Relaxed structures: P63/mmc GaS(0001) on I-42d CuGaS2(101)

8 cells of GaS(0001) on 3 of CuGaS2(101), with [1-100] along [11-1]; the film is strained by +3.9% and +1.2% in the plane and −1.3% along its normal. The learned potential PET-MAD placed the film on the substrate, for up to three pairs of terminations. DFT then relaxed up to 6 Å on each side of the interface, with the rest of the substrate held and the rest of the film rigid, and the same atoms of each slab alone.

The interface (30 Cu, 78 Ga and 108 S atoms), relaxed in r2SCAN+rVV10:
216
Lattice="-2.6528 5.8653 0 -13.2638 -5.8653 0 0 0 60.48" pbc="T T F"
S -14.59 -0.834 7.775
S -9.284 -0.834 7.775
S -3.979 -0.834 7.775
S -11.998 -3.13 8.762
S -9.345 2.735 8.762
S -4.04 2.735 8.762
Ga -13.644 0.771 8.901
Ga -8.339 0.771 8.901
Ga -3.034 0.771 8.901
Ga -10.619 -1.472 9.455
Ga -5.313 -1.472 9.455
Ga -2.661 4.394 9.455
S -11.863 0.371 10.183
S -6.557 0.371 10.183
S -1.252 0.371 10.183
Cu -13.165 -3.69 10.643
Cu -10.512 2.175 10.643
Cu -5.207 2.175 10.643
S -14.603 -1.992 11.285
S -9.297 -1.992 11.285
S -6.644 3.873 11.285
Cu -13.297 -0.219 11.866
Cu -7.991 -0.219 11.866
Cu -2.686 -0.22 11.866
S -11.937 -4.296 12.478
S -9.284 1.569 12.478
S -3.979 1.569 12.478
Ga -10.611 -2.533 13.067
Ga -7.958 3.332 13.067
Ga -2.653 3.332 13.067
S -11.94 -0.767 13.659
S -6.634 -0.767 13.659
S -3.982 5.098 13.659
Ga -13.264 -4.866 14.25
Ga -10.611 0.999 14.25
Ga -5.306 0.999 14.25
S -9.285 -3.099 14.844
S -6.632 2.767 14.844
S -1.326 2.767 14.844
Cu -13.264 -1.333 15.433
Cu -7.958 -1.333 15.433
Cu -5.306 4.532 15.433
S -14.588 0.433 16.024
S -9.282 0.433 16.024
S -3.977 0.433 16.024
Cu -10.611 -3.666 16.616
Cu -7.958 2.199 16.616
Cu -2.653 2.199 16.616
S -11.937 -1.901 17.205
S -6.632 -1.901 17.205
S -3.979 3.964 17.205
Ga -10.611 -0.134 17.799
Ga -5.306 -0.134 17.799
Ga -2.653 5.732 17.799
S -11.94 1.633 18.39
S -6.634 1.633 18.39
S -1.329 1.633 18.39
Ga -13.264 -2.466 18.982
Ga -7.958 -2.466 18.982
Ga -5.306 3.399 18.982
S -14.59 -0.699 19.576
S -9.285 -0.699 19.576
S -3.979 -0.699 19.576
Cu -13.264 1.066 20.165
Cu -7.958 1.066 20.165
Cu -2.653 1.066 20.165
S -11.935 -3.033 20.756
S -9.282 2.832 20.756
S -3.977 2.832 20.756
Cu -10.611 -1.267 21.348
Cu -5.306 -1.267 21.348
Cu -2.653 4.599 21.348
S -11.937 0.499 21.937
S -6.632 0.499 21.937
S -1.326 0.499 21.937
Ga -13.264 -3.599 22.531
Ga -10.611 2.266 22.531
Ga -5.306 2.266 22.531
S -14.593 -1.833 23.122
S -9.287 -1.833 23.122
S -6.634 4.032 23.122
Ga -13.264 -0.067 23.714
Ga -7.958 -0.067 23.714
Ga -2.653 -0.067 23.714
S -11.937 -4.165 24.307
S -9.285 1.701 24.307
S -3.979 1.701 24.307
Cu -10.611 -2.4 24.897
Cu -7.958 3.466 24.897
Cu -2.653 3.466 24.897
S -11.922 -0.634 25.492
S -6.621 -0.625 25.501
S -3.975 5.22 25.488
Cu -13.261 -4.753 26.074
Cu -10.591 1.12 26.091
Cu -5.313 1.154 26.097
S -14.561 -2.954 26.614
S -9.249 -2.952 26.623
S -6.651 2.922 26.681
Ga -13.242 -1.227 27.27
Ga -7.94 -1.211 27.282
Ga -5.299 4.655 27.271
S -14.534 0.574 27.802
S -9.243 0.582 27.846
S -3.905 0.611 27.813
Ga -10.52 -3.531 28.417
Ga -2.542 2.378 28.44
Ga -7.889 2.325 28.522
S -11.894 -1.789 29.066
S -6.642 -1.775 29.125
S -3.94 4.127 29.065
Cu -10.911 0.224 29.221
Cu -5.549 0.191 29.176
Cu -0.258 0.273 29.224
S -9.529 -4.18 30.286
S -6.766 1.641 30.302
S -1.487 1.765 30.278
Cu -12.859 -3.063 30.632
Cu -8.16 -2.489 30.59
Cu -5.185 3.121 30.586
S -12.085 -3.389 32.804
S -8.659 -1.945 32.837
S -15.035 -1.216 32.873
S -5.399 -0.474 32.882
S -5.046 3.204 32.887
S -11.682 0.217 32.973
S -8.435 1.73 32.962
S -2.104 0.941 33.093
Ga -10.797 -1.722 33.916
Ga -7.491 -0.205 33.934
Ga -13.822 0.499 33.901
Ga -7.186 3.459 33.931
Ga -14.146 -3.133 33.954
Ga -4.224 1.224 33.981
Ga -10.499 1.97 33.989
Ga -3.82 4.884 34.005
Ga -14.128 -3.137 36.393
Ga -10.804 -1.699 36.378
Ga -7.497 -0.215 36.382
Ga -13.813 0.528 36.371
Ga -4.202 1.257 36.408
Ga -10.497 1.994 36.412
Ga -7.162 3.454 36.383
Ga -3.844 4.904 36.416
S -12.032 -3.406 37.42
S -8.716 -1.939 37.42
S -15.017 -1.206 37.42
S -5.4 -0.473 37.42
S -11.701 0.26 37.42
S -2.084 0.993 37.42
S -8.385 1.727 37.42
S -5.069 3.193 37.42
S -14.137 -3.142 40.547
S -10.822 -1.676 40.547
S -7.505 -0.209 40.547
S -13.806 0.524 40.547
S -4.19 1.257 40.547
S -10.49 1.99 40.547
S -7.174 3.457 40.547
S -3.858 4.923 40.547
Ga -12.035 -3.4 41.583
Ga -8.72 -1.933 41.583
Ga -15.02 -1.2 41.583
Ga -5.404 -0.467 41.583
Ga -11.704 0.266 41.583
Ga -2.088 0.999 41.583
Ga -8.388 1.733 41.583
Ga -5.072 3.199 41.583
Ga -12.031 -3.397 44.024
Ga -8.715 -1.931 44.024
Ga -15.015 -1.198 44.024
Ga -5.399 -0.465 44.024
Ga -11.699 0.268 44.024
Ga -2.083 1.002 44.024
Ga -8.383 1.735 44.024
Ga -5.067 3.201 44.024
S -14.133 -3.139 45.057
S -10.817 -1.673 45.057
S -7.501 -0.207 45.057
S -13.801 0.526 45.057
S -4.185 1.26 45.057
S -10.485 1.993 45.057
S -7.169 3.459 45.057
S -3.853 4.925 45.057
S -12.035 -3.408 48.18
S -8.719 -1.941 48.18
S -15.02 -1.208 48.18
S -5.403 -0.475 48.18
S -11.704 0.258 48.18
S -2.087 0.992 48.18
S -8.388 1.725 48.18
S -5.072 3.191 48.18
Ga -14.138 -3.149 49.214
Ga -10.822 -1.683 49.214
Ga -7.506 -0.216 49.214
Ga -13.807 0.517 49.214
Ga -4.191 1.25 49.214
Ga -10.491 1.983 49.214
Ga -7.175 3.45 49.214
Ga -3.859 4.916 49.214
Ga -14.138 -3.149 51.662
Ga -10.822 -1.682 51.662
Ga -7.506 -0.216 51.662
Ga -13.806 0.517 51.662
Ga -4.19 1.25 51.662
Ga -10.49 1.984 51.662
Ga -7.174 3.45 51.662
Ga -3.858 4.916 51.662
S -12.037 -3.407 52.704
S -8.721 -1.941 52.704
S -15.022 -1.208 52.704
S -5.405 -0.475 52.704
S -11.706 0.259 52.704
S -2.089 0.992 52.704
S -8.39 1.725 52.704
S -5.074 3.191 52.704

The strained slab of P63/mmc GaS(0001) alone (48 Ga and 48 S atoms), relaxed in r2SCAN+rVV10:
96
Lattice="-2.6528 5.8653 0 -13.2638 -5.8653 0 0 0 33.6" pbc="T T F"
S -12.027 -3.401 6.918
S -8.713 -1.936 6.919
S -15.01 -1.202 6.919
S -5.395 -0.469 6.92
S -11.696 0.264 6.918
S -2.078 0.996 6.92
S -8.38 1.728 6.919
S -5.064 3.196 6.92
Ga -14.128 -3.144 7.949
Ga -10.814 -1.677 7.949
Ga -7.497 -0.213 7.949
Ga -13.796 0.523 7.949
Ga -4.179 1.255 7.949
Ga -10.481 1.988 7.949
Ga -7.166 3.453 7.949
Ga -3.848 4.92 7.949
Ga -14.127 -3.143 10.39
Ga -10.811 -1.676 10.39
Ga -7.495 -0.21 10.391
Ga -13.795 0.523 10.39
Ga -4.178 1.256 10.39
Ga -10.479 1.99 10.39
Ga -7.163 3.456 10.391
Ga -3.847 4.922 10.391
S -12.025 -3.401 11.42
S -8.709 -1.934 11.42
S -15.01 -1.201 11.42
S -5.394 -0.468 11.42
S -11.694 0.265 11.42
S -2.077 0.998 11.42
S -8.378 1.732 11.42
S -5.062 3.198 11.42
S -14.13 -3.137 14.547
S -10.815 -1.671 14.547
S -7.499 -0.204 14.547
S -13.799 0.529 14.547
S -4.183 1.262 14.547
S -10.483 1.995 14.547
S -7.167 3.462 14.547
S -3.851 4.928 14.547
Ga -12.029 -3.395 15.583
Ga -8.713 -1.928 15.583
Ga -15.013 -1.195 15.583
Ga -5.397 -0.462 15.583
Ga -11.697 0.271 15.583
Ga -2.081 1.004 15.583
Ga -8.381 1.738 15.583
Ga -5.065 3.204 15.583
Ga -12.024 -3.393 18.024
Ga -8.708 -1.926 18.024
Ga -15.008 -1.193 18.024
Ga -5.392 -0.46 18.024
Ga -11.692 0.273 18.024
Ga -2.076 1.007 18.024
Ga -8.376 1.74 18.024
Ga -5.06 3.206 18.024
S -14.126 -3.134 19.057
S -10.81 -1.668 19.057
S -7.494 -0.202 19.057
S -13.794 0.531 19.057
S -4.178 1.265 19.057
S -10.478 1.998 19.057
S -7.162 3.464 19.057
S -3.846 4.93 19.057
S -12.028 -3.402 22.18
S -8.713 -1.936 22.18
S -15.013 -1.203 22.18
S -5.396 -0.47 22.18
S -11.697 0.263 22.18
S -2.081 0.997 22.18
S -8.381 1.73 22.18
S -5.065 3.196 22.18
Ga -14.132 -3.144 23.214
Ga -10.816 -1.678 23.214
Ga -7.5 -0.211 23.214
Ga -13.8 0.522 23.214
Ga -4.184 1.255 23.214
Ga -10.484 1.988 23.214
Ga -7.168 3.455 23.214
Ga -3.852 4.921 23.214
Ga -14.131 -3.144 25.662
Ga -10.815 -1.677 25.662
Ga -7.499 -0.211 25.662
Ga -13.799 0.522 25.662
Ga -4.183 1.255 25.662
Ga -10.483 1.988 25.662
Ga -7.167 3.455 25.662
Ga -3.851 4.921 25.662
S -12.03 -3.402 26.704
S -8.714 -1.936 26.704
S -15.015 -1.203 26.704
S -5.399 -0.47 26.704
S -11.699 0.264 26.704
S -2.083 0.997 26.704
S -8.383 1.73 26.704
S -5.067 3.196 26.704

The interface (30 Cu, 78 Ga and 108 S atoms), relaxed in r2SCAN+rVV10:
216
Lattice="-2.6528 5.8653 0 -13.2638 -5.8653 0 0 0 60.48" pbc="T T F"
S -12.258 1.563 7.521
S -6.952 1.563 7.521
S -1.647 1.563 7.521
Cu -13.337 -5.598 8.075
Cu -10.684 0.267 8.075
Cu -5.378 0.267 8.075
Cu -13.569 -3.011 8.727
Cu -8.263 -3.011 8.727
Cu -5.611 2.854 8.727
S -14.495 -0.915 9.027
S -9.19 -0.915 9.027
S -3.884 -0.915 9.027
Ga -13.179 0.956 9.478
Ga -7.873 0.956 9.478
Ga -2.568 0.956 9.478
S -11.903 -3.18 10.184
S -9.251 2.685 10.184
S -3.945 2.685 10.184
Ga -10.619 -1.379 10.773
Ga -5.313 -1.379 10.773
Ga -2.66 4.486 10.773
S -11.946 0.38 11.357
S -6.64 0.38 11.357
S -1.335 0.38 11.357
Cu -13.263 -3.727 11.935
Cu -10.61 2.138 11.935
Cu -5.305 2.138 11.935
S -14.588 -1.967 12.534
S -9.282 -1.967 12.534
S -6.629 3.899 12.534
Cu -13.264 -0.2 13.126
Cu -7.958 -0.2 13.126
Cu -2.653 -0.2 13.126
S -11.937 -4.301 13.715
S -9.285 1.565 13.715
S -3.979 1.565 13.715
Ga -10.611 -2.533 14.309
Ga -7.958 3.332 14.309
Ga -2.653 3.332 14.309
S -11.94 -0.767 14.9
S -6.634 -0.767 14.9
S -3.982 5.098 14.9
Ga -13.264 -4.866 15.491
Ga -10.611 0.999 15.491
Ga -5.306 0.999 15.491
S -9.285 -3.099 16.085
S -6.632 2.767 16.085
S -1.326 2.767 16.085
Cu -13.264 -1.333 16.674
Cu -7.958 -1.333 16.674
Cu -5.306 4.532 16.674
S -14.588 0.433 17.266
S -9.282 0.433 17.266
S -3.977 0.433 17.266
Cu -10.611 -3.666 17.857
Cu -7.958 2.199 17.857
Cu -2.653 2.199 17.857
S -11.937 -1.901 18.447
S -6.632 -1.901 18.447
S -3.979 3.964 18.447
Ga -10.611 -0.134 19.04
Ga -5.306 -0.134 19.04
Ga -2.653 5.732 19.04
S -11.94 1.633 19.632
S -6.634 1.633 19.632
S -1.329 1.633 19.632
Ga -13.264 -2.466 20.223
Ga -7.958 -2.466 20.223
Ga -5.306 3.399 20.223
S -14.59 -0.699 20.817
S -9.285 -0.699 20.817
S -3.979 -0.699 20.817
Cu -13.264 1.066 21.406
Cu -7.958 1.066 21.406
Cu -2.653 1.066 21.406
S -11.935 -3.033 21.998
S -9.282 2.832 21.998
S -3.977 2.832 21.998
Cu -10.611 -1.267 22.589
Cu -5.306 -1.267 22.589
Cu -2.653 4.599 22.589
S -11.937 0.499 23.179
S -6.632 0.499 23.179
S -1.326 0.499 23.179
Ga -13.264 -3.599 23.772
Ga -10.611 2.266 23.772
Ga -5.306 2.266 23.772
S -14.593 -1.833 24.364
S -9.287 -1.833 24.364
S -6.634 4.032 24.364
Ga -13.251 -0.074 24.954
Ga -7.944 -0.075 24.957
Ga -2.642 -0.072 24.953
S -11.93 -4.179 25.545
S -9.273 1.69 25.546
S -3.971 1.69 25.547
Cu -10.611 -2.403 26.155
Cu -7.951 3.466 26.163
Cu -2.651 3.468 26.161
S -11.937 -0.63 26.729
S -6.63 -0.626 26.736
S -3.984 5.24 26.73
Cu -13.167 -4.803 27.381
Cu -10.513 1.06 27.377
Cu -5.212 1.072 27.383
S -14.491 -2.989 27.841
S -9.193 -2.996 27.837
S -6.533 2.886 27.854
Ga -7.95 -1.154 28.556
Ga -13.251 -1.14 28.556
Ga -2.645 -1.121 28.563
Ga -10.961 -3.397 29.129
Ga -8.306 2.458 29.133
Ga -2.996 2.491 29.137
S -9.329 0.501 29.248
S -14.632 0.511 29.254
S -4.026 0.535 29.262
S -11.906 -1.768 30.22
S -6.603 -1.78 30.22
S -3.904 4.159 30.202
S -11.97 -3.73 33.181
S -8.678 -2.243 33.164
S -14.951 -1.52 33.16
S -5.328 -0.777 33.202
S -11.645 -0.033 33.186
S -2.031 0.687 33.154
S -8.327 1.424 33.154
S -5.025 2.863 33.204
Ga -14.077 -3.461 34.196
Ga -10.767 -1.988 34.204
Ga -7.45 -0.521 34.192
Ga -13.745 0.203 34.212
Ga -4.118 0.939 34.224
Ga -10.429 1.689 34.198
Ga -7.12 3.135 34.22
Ga -3.795 4.605 34.186
Ga -14.077 -3.458 36.64
Ga -10.763 -1.99 36.643
Ga -7.447 -0.524 36.638
Ga -13.746 0.206 36.647
Ga -10.427 1.678 36.641
Ga -3.797 4.609 36.634
Ga -4.124 0.942 36.653
Ga -7.116 3.139 36.652
S -11.976 -3.715 37.671
S -8.66 -2.249 37.671
S -14.96 -1.516 37.671
S -5.344 -0.783 37.671
S -11.644 -0.049 37.671
S -2.028 0.684 37.671
S -8.328 1.417 37.671
S -5.012 2.883 37.671
S -14.081 -3.452 40.798
S -10.765 -1.985 40.798
S -7.449 -0.519 40.798
S -13.749 0.214 40.798
S -4.133 0.947 40.798
S -10.433 1.68 40.798
S -7.117 3.147 40.798
S -3.801 4.613 40.798
Ga -11.979 -3.709 41.834
Ga -8.663 -2.243 41.834
Ga -14.963 -1.51 41.834
Ga -5.347 -0.777 41.834
Ga -11.648 -0.043 41.834
Ga -2.031 0.69 41.834
Ga -8.331 1.423 41.834
Ga -5.016 2.889 41.834
Ga -11.974 -3.707 44.275
Ga -8.658 -2.241 44.275
Ga -14.959 -1.508 44.275
Ga -5.342 -0.775 44.275
Ga -11.643 -0.041 44.275
Ga -2.026 0.692 44.275
Ga -8.327 1.425 44.275
Ga -5.011 2.891 44.275
S -14.076 -3.449 45.308
S -10.76 -1.983 45.308
S -7.444 -0.516 45.308
S -13.745 0.217 45.308
S -4.128 0.95 45.308
S -10.429 1.683 45.308
S -7.113 3.149 45.308
S -3.797 4.616 45.308
S -11.979 -3.717 48.431
S -8.663 -2.251 48.431
S -14.963 -1.518 48.431
S -5.347 -0.785 48.431
S -11.647 -0.051 48.431
S -2.031 0.682 48.431
S -8.331 1.415 48.431
S -5.015 2.881 48.431
Ga -14.082 -3.459 49.465
Ga -10.766 -1.992 49.465
Ga -7.45 -0.526 49.465
Ga -13.75 0.207 49.465
Ga -4.134 0.94 49.465
Ga -10.434 1.673 49.465
Ga -7.118 3.14 49.465
Ga -3.803 4.606 49.465
Ga -14.081 -3.458 51.913
Ga -10.765 -1.992 51.913
Ga -7.449 -0.526 51.913
Ga -13.75 0.207 51.913
Ga -4.133 0.941 51.913
Ga -10.434 1.674 51.913
Ga -7.118 3.14 51.913
Ga -3.802 4.606 51.913
S -11.981 -3.717 52.955
S -8.665 -2.251 52.955
S -14.965 -1.517 52.955
S -5.349 -0.784 52.955
S -11.649 -0.051 52.955
S -2.033 0.682 52.955
S -8.333 1.415 52.955
S -5.017 2.881 52.955
